Relaxed structures: Ge/GaAs0.4375Sb0.5625 on GaAs0.75Sb0.25(110)

Each layer is strained to the substrate's lattice, and an alloy is one quasirandom cell.

Bulk Ge, strained in its (110) plane (Ge), relaxed in r2SCAN+rVV10:
{"group": "Imma", "cell": {"a": 3.964, "b": 4.077, "c": 5.766}, "sites": [["Ge", "4e", 0, 0.25, 0.1233]]}

Bulk GaAs0.4375Sb0.5625, strained in its (110) plane (7 As, 16 Ga and 9 Sb atoms), relaxed in r2SCAN+rVV10:
32
Lattice="8.1544 0 0 0 11.532 0 0 0 8.4855" pbc="T T T"
As 2.016 4.343 1.128
Sb 6.13 4.324 1.11
As 2.025 10.04 1.092
As 6.135 10.054 1.12
Ga 4.073 11.37 1.083
Ga 0.097 5.815 1.163
Ga 3.974 5.783 1.176
Ga 0.013 11.447 1.157
As 0.052 1.359 3.145
Ga 1.954 2.877 3.083
As 4.047 7.25 3.142
As 0.027 7.259 3.143
Ga 6.112 8.584 3.087
Sb 4.052 1.373 3.155
Ga 6.227 2.757 3.176
Ga 2.039 8.668 3.165
Ga 0.106 0.008 5.195
Sb 6.136 4.333 5.239
Ga 0.005 5.923 5.191
Ga 4.073 5.887 5.176
Sb 2.02 4.329 5.267
As 2.016 10.038 5.254
Sb 6.124 10.049 5.277
Ga 3.957 11.472 5.294
Sb 0.034 1.374 7.448
Ga 6.119 2.908 7.416
Sb 4.048 7.225 7.45
Ga 2.022 8.827 7.418
Sb 4.039 1.383 7.462
Sb 0.026 7.226 7.452
Ga 2.028 3.013 7.553
Ga 6.128 8.745 7.551

A superlattice of the two layers (14 As, 32 Ga, 64 Ge and 18 Sb atoms), relaxed in r2SCAN:
128
Lattice="8.1544 0 0 0 11.532 0 0 0 32.8252" pbc="T T T"
Ge 2.04 4.36 1.032
Ge 6.112 4.351 1.006
Ge 2.042 10.132 0.986
Ge 6.111 10.136 1.032
Ge 0.002 5.736 1.105
Ge 4.074 5.749 1.085
Ge 0.002 11.511 1.105
Ge 4.074 11.518 1.136
Ge 4.079 1.52 3.039
Ge 8.152 1.519 3.017
Ge 2.039 2.924 3.022
Ge 6.114 2.933 3.01
Ge 4.079 7.278 3.01
Ge 8.151 7.276 3.017
Ge 2.037 8.684 2.98
Ge 6.116 8.691 3.015
Ge 0 0.037 4.988
Ge 4.076 0.035 4.997
Ge 2.037 4.383 5.002
Ge 6.116 4.384 4.993
Ge 0 5.806 4.995
Ge 4.077 5.805 4.991
Ge 2.038 10.143 4.975
Ge 6.116 10.146 5
Ge 0.001 1.493 6.976
Ge 4.075 1.493 6.976
Ge 2.039 2.921 6.986
Ge 6.115 2.917 6.97
Ge 0.001 7.266 6.978
Ge 4.076 7.266 6.977
Ge 2.038 8.689 6.97
Ge 6.116 8.687 6.985
Ge 6.117 4.381 8.947
Ge 0.001 0.034 8.963
Ge 4.076 0.032 8.954
Ge 2.038 4.38 8.972
Ge 0 5.804 8.959
Ge 4.077 5.803 8.962
Ge 2.038 10.139 8.965
Ge 6.116 10.141 8.974
Ge 4.08 1.5 10.922
Ge 8.152 1.499 10.942
Ge 6.115 2.925 10.925
Ge 2.04 2.919 10.958
Ge 4.08 7.253 10.955
Ge 8.152 7.251 10.951
Ge 2.038 8.673 10.954
Ge 6.116 8.682 10.965
Ge 0.006 0.042 12.926
Ge 4.071 0.05 12.897
Ge 2.042 4.383 12.947
Ge 6.113 4.376 12.912
Ge 0 5.798 12.94
Ge 2.042 10.164 12.918
Ge 6.112 10.159 12.943
Ge 4.077 5.809 12.952
Ge 6.114 2.812 14.808
Ge 0.009 1.436 14.949
Ge 4.066 1.426 14.92
Ge 2.038 2.877 14.902
Ge 0.019 7.246 14.927
Ge 6.123 8.631 14.884
Ge 2.035 8.661 14.868
Ge 4.06 7.24 14.96
Ga 4.08 11.389 16.796
As 2.015 4.31 16.928
Ga 0.094 5.838 16.908
Ga 3.975 5.803 16.939
As 2.027 10.023 16.935
As 6.134 10.015 16.919
Ga 0.005 11.474 16.897
Sb 6.131 4.308 16.959
Sb 4.049 1.305 18.949
Ga 1.955 2.828 18.885
Ga 6.113 8.533 18.899
As 0.054 1.299 18.96
Ga 6.226 2.697 19
As 0.031 7.203 18.957
As 4.043 7.199 18.964
Ga 2.039 8.629 19.004
Ga 4.072 5.843 20.995
Ga 0.005 5.872 21.006
Ga 0.107 11.498 21.016
Sb 2.022 4.281 21.068
Sb 6.133 4.284 21.058
As 2.015 9.996 21.086
Sb 6.126 10.006 21.083
Ga 3.959 11.428 21.108
Ga 6.119 2.866 23.239
Ga 2.022 8.777 23.241
Sb 0.034 1.334 23.264
Sb 4.04 1.339 23.278
Sb 0.027 7.173 23.268
Sb 4.048 7.177 23.265
Ga 2.03 2.969 23.354
Ga 6.129 8.695 23.353
As 2.018 4.292 25.413
Sb 6.128 4.273 25.424
As 2.025 10 25.389
As 6.134 10.008 25.402
Ga 4.074 11.329 25.387
Ga 3.973 5.735 25.47
Ga 0.096 5.761 25.464
Ga 0.011 11.401 25.451
As 0.051 1.308 27.441
Ga 1.952 2.825 27.361
As 0.03 7.213 27.435
As 4.045 7.204 27.428
Ga 6.112 8.529 27.357
Sb 4.049 1.319 27.475
Ga 6.226 2.704 27.491
Ga 2.039 8.627 27.453
Ga 4.075 5.822 29.447
Sb 2.014 4.278 29.534
Ga 0.001 5.876 29.481
As 2.013 9.977 29.548
Sb 6.13 9.98 29.546
Ga 0.099 11.483 29.486
Sb 6.14 4.278 29.558
Ga 3.967 11.403 29.616
Sb 0.018 1.395 31.704
Sb 4.059 1.399 31.748
Sb 0.012 7.208 31.742
Sb 4.063 7.203 31.697
Ga 2.032 8.826 31.743
Ga 2.034 3.012 31.842
Ga 6.12 2.977 31.826
Ga 6.118 8.759 31.861
